Relaxed structures: R3m Sb2TeSe2(0001) on Fd-3m Ge(111)

1 cell of Sb2TeSe2(0001) on 1 of Ge(111), with [2-1-10] along [10-1]; the film is strained by −2.7% and −2.7% in the plane and +3.4% along its normal. The learned potential PET-MAD placed the film on the substrate, for up to three pairs of terminations. DFT then relaxed up to 6 Å on each side of the interface, with the rest of the substrate held and the rest of the film rigid, and the same atoms of each slab alone.

The interface (14 Ge, 1 H, 6 Sb, 6 Se and 3 Te atoms), relaxed in r2SCAN+rVV10:
30
Lattice="4.0008 0 0 -2.0004 3.4648 0 0 0 67.2" pbc="T T F"
H 2.011 1.156 7.477
Ge 2.009 1.157 9.019
Ge 0.008 2.312 9.798
Ge 0.007 2.311 12.243
Ge 0.007 0.001 13.065
Ge 0 0 15.514
Ge 2 1.155 16.331
Ge 2 1.155 18.781
Ge 0 2.31 19.597
Ge 0 2.31 22.047
Ge 0 0 22.864
Ge -1.988 3.457 25.327
Ge 2.013 1.147 26.15
Ge 2.016 1.14 28.617
Ge 0.018 2.296 29.458
Te 1.914 3.445 31.903
Sb 1.93 1.131 33.748
Se -0.075 2.293 35.703
Sb 1.915 3.456 37.56
Se 1.914 1.146 39.125
Te -0.086 2.301 42.215
Sb 1.914 3.457 44.036
Se 1.915 1.146 45.952
Sb -0.086 2.301 47.812
Se 1.914 3.455 49.377
Te 1.914 1.147 52.466
Sb -0.086 2.302 54.288
Se 1.915 3.461 56.197
Sb 1.916 1.149 58.076
Se -0.084 2.305 59.629

The strained slab of R3m Sb2TeSe2(0001) alone (6 Sb, 6 Se and 3 Te atoms), relaxed in r2SCAN+rVV10:
15
Lattice="4.0008 0 0 -2.0004 3.4648 0 0 0 40.96" pbc="T T F"
Te 1.964 3.424 6.659
Sb 1.964 1.114 8.472
Se -0.041 2.27 10.359
Sb 1.954 3.428 12.241
Se 1.953 1.118 13.806
Te -0.048 2.273 16.896
Sb 1.953 3.429 18.718
Se 1.954 1.118 20.634
Sb -0.047 2.273 22.493
Se 1.953 3.428 24.058
Te 1.953 1.119 27.148
Sb -0.047 2.274 28.97
Se 1.954 3.433 30.878
Sb 1.955 1.121 32.757
Se -0.045 2.277 34.31
